Relaxed surfaces of Ni3Sn (P63/mmc)

Miller indices refer to the conventional cell with roughly a = 5.3 Å, c = 4.2 Å. A slab's termination, or an adsorbate's site, needn't be the most stable one. Unless it was free, the lattice is the bulk crystal's, which may come from another functional.

A (10-10) slab (12 Ni and 4 Sn atoms), relaxed in RPBE:
16
Lattice="4.2944 0 0 0 5.3616 0 0 0 22.0188" pbc="T T F"
Sn 1.074 2.681 7.099
Ni 1.074 0 7.416
Ni 3.221 1.267 7.932
Ni 3.221 4.095 7.932
Ni 1.074 1.316 9.472
Ni 1.074 4.045 9.472
Ni 3.221 0 10.167
Sn 3.221 2.681 10.213
Sn 1.074 0 11.806
Ni 1.074 2.681 11.852
Ni 3.221 1.364 12.547
Ni 3.221 3.997 12.547
Ni 1.074 1.414 14.086
Ni 1.074 3.948 14.086
Ni 3.221 2.681 14.603
Sn 3.221 0 14.92

A (10-10) slab with C added as an adsorbate (1 C, 24 Ni and 8 Sn atoms), relaxed in RPBE with the first 16 atoms held:
33
Lattice="4.2944 5.3616 0 -4.2944 5.3616 0 0 0 22.0188" pbc="T T F"
Sn 1.074 2.681 5.849
Sn 1.074 8.042 5.849
Ni -3.221 5.362 6.166
Ni 1.074 5.362 6.166
Ni -1.074 4.095 6.682
Ni 3.221 4.095 6.682
Ni -1.074 6.629 6.682
Ni 3.221 6.629 6.682
Ni -3.221 4.045 8.222
Ni 1.074 4.045 8.222
Ni -3.221 6.678 8.222
Ni 1.074 6.678 8.222
Ni -1.074 5.362 8.917
Ni 3.221 5.362 8.917
Sn -1.074 2.681 8.963
Sn -1.074 8.042 8.963
Sn 1.074 5.334 10.523
Sn -3.221 5.389 10.523
Ni 1.074 2.681 10.61
Ni 1.074 8.042 10.599
Ni -1.068 1.39 11.348
Ni -1.068 3.971 11.348
Ni -1.079 6.752 11.348
Ni -1.079 9.333 11.348
Ni -3.221 4.136 12.815
Ni 1.074 6.587 12.815
Ni 1.074 1.447 12.857
Ni 1.074 3.915 12.857
Ni -1.37 2.681 13.551
Ni -0.778 8.042 13.551
Sn -1.074 5.362 13.718
Sn 3.221 5.362 13.718
C 1.074 8.042 13.91

A (10-10) slab (24 Ni and 8 Sn atoms), relaxed in RPBE with the first 16 atoms held:
32
Lattice="4.2944 5.3616 0 -4.2944 5.3616 0 0 0 22.0188" pbc="T T F"
Sn 1.074 2.681 5.849
Sn 1.074 8.042 5.849
Ni -3.221 5.362 6.166
Ni 1.074 5.362 6.166
Ni -1.074 4.095 6.682
Ni 3.221 4.095 6.682
Ni -1.074 6.629 6.682
Ni 3.221 6.629 6.682
Ni -3.221 4.045 8.222
Ni 1.074 4.045 8.222
Ni -3.221 6.678 8.222
Ni 1.074 6.678 8.222
Ni -1.074 5.362 8.917
Ni 3.221 5.362 8.917
Sn -1.074 2.681 8.963
Sn -1.074 8.042 8.963
Ni 1.074 2.681 10.605
Sn -3.221 5.362 10.552
Sn 1.074 5.361 10.552
Ni 1.074 8.042 10.598
Ni -1.076 1.359 11.291
Ni -1.076 4.003 11.291
Ni -1.071 6.72 11.291
Ni -1.071 9.364 11.291
Ni 1.074 1.409 12.831
Ni 1.074 3.953 12.831
Ni 1.074 6.773 12.829
Ni 1.074 9.312 12.829
Ni -1.071 2.681 13.343
Ni -1.077 8.042 13.343
Sn -1.074 5.362 13.668
Sn 3.221 5.362 13.668

A (10-10) slab with O added as an adsorbate (24 Ni, 1 O and 8 Sn atoms), relaxed in RPBE with the first 16 atoms held:
33
Lattice="4.2944 5.3616 0 -4.2944 5.3616 0 0 0 22.0188" pbc="T T F"
Sn 1.074 2.681 5.849
Sn 1.074 8.042 5.849
Ni -3.221 5.362 6.166
Ni 1.074 5.362 6.166
Ni -1.074 4.095 6.682
Ni 3.221 4.095 6.682
Ni -1.074 6.629 6.682
Ni 3.221 6.629 6.682
Ni -3.221 4.045 8.222
Ni 1.074 4.045 8.222
Ni -3.221 6.678 8.222
Ni 1.074 6.678 8.222
Ni -1.074 5.362 8.917
Ni 3.221 5.362 8.917
Sn -1.074 2.681 8.963
Sn -1.074 8.042 8.963
Ni 1.079 2.681 10.595
Sn -3.221 5.355 10.552
Sn 1.074 5.368 10.552
Ni 1.071 8.042 10.624
Ni -1.068 1.378 11.32
Ni -1.068 3.983 11.32
Ni -1.08 6.724 11.29
Ni -1.08 9.361 11.29
Ni 1.1 6.749 12.839
Ni 1.1 9.336 12.839
Ni 1.109 1.419 12.874
Ni 1.109 3.942 12.874
Ni -0.977 8.042 13.346
Ni -1.094 2.681 13.444
Sn 3.222 5.318 13.688
Sn -1.072 5.405 13.688
O 0.617 2.681 14.161

A (10-10) slab with O added as an adsorbate (24 Ni, 1 O and 8 Sn atoms), relaxed in RPBE with the first 16 atoms held:
33
Lattice="4.2944 5.3616 0 -4.2944 5.3616 0 0 0 22.0188" pbc="T T F"
Sn 1.074 2.681 5.849
Sn 1.074 8.042 5.849
Ni -3.221 5.362 6.166
Ni 1.074 5.362 6.166
Ni -1.074 4.095 6.682
Ni 3.221 4.095 6.682
Ni -1.074 6.629 6.682
Ni 3.221 6.629 6.682
Ni -3.221 4.045 8.222
Ni 1.074 4.045 8.222
Ni -3.221 6.678 8.222
Ni 1.074 6.678 8.222
Ni -1.074 5.362 8.917
Ni 3.221 5.362 8.917
Sn -1.074 2.681 8.963
Sn -1.074 8.042 8.963
Sn -3.221 5.341 10.539
Sn 1.074 5.383 10.539
Ni 1.074 2.681 10.587
Ni 1.074 8.042 10.613
Ni -1.079 1.386 11.326
Ni -1.079 3.976 11.326
Ni -1.068 6.747 11.326
Ni -1.068 9.338 11.326
Ni 1.074 4.053 12.8
Ni -3.221 6.671 12.8
Ni 1.074 6.8 12.855
Ni 1.074 9.285 12.855
Ni -0.943 2.681 13.465
Ni -1.204 8.042 13.465
Sn -1.074 5.362 13.697
Sn 3.221 5.362 13.697
O 1.074 2.681 14.067

A (10-10) slab with O added as an adsorbate (24 Ni, 1 O and 8 Sn atoms), relaxed in RPBE with the first 16 atoms held:
33
Lattice="4.2944 5.3616 0 -4.2944 5.3616 0 0 0 22.0188" pbc="T T F"
Sn 1.074 2.681 5.849
Sn 1.074 8.042 5.849
Ni -3.221 5.362 6.166
Ni 1.074 5.362 6.166
Ni -1.074 4.095 6.682
Ni 3.221 4.095 6.682
Ni -1.074 6.629 6.682
Ni 3.221 6.629 6.682
Ni -3.221 4.045 8.222
Ni 1.074 4.045 8.222
Ni -3.221 6.678 8.222
Ni 1.074 6.678 8.222
Ni -1.074 5.362 8.917
Ni 3.221 5.362 8.917
Sn -1.074 2.681 8.963
Sn -1.074 8.042 8.963
Sn 1.073 5.352 10.539
Ni 1.08 2.687 10.602
Sn -3.227 5.351 10.576
Ni 1.071 8.052 10.602
Ni -1.072 1.366 11.288
Ni -1.094 3.996 11.294
Ni -1.087 6.738 11.306
Ni -1.074 9.363 11.345
Ni 1.101 1.429 12.817
Ni 1.123 3.984 12.84
Ni 1.086 6.724 12.775
Ni 1.112 9.243 12.925
Ni -1.01 2.694 13.332
Ni -1.068 7.969 13.425
Sn -1.045 5.336 13.672
Sn 3.18 5.5 13.758
O -0.066 9.158 14.452
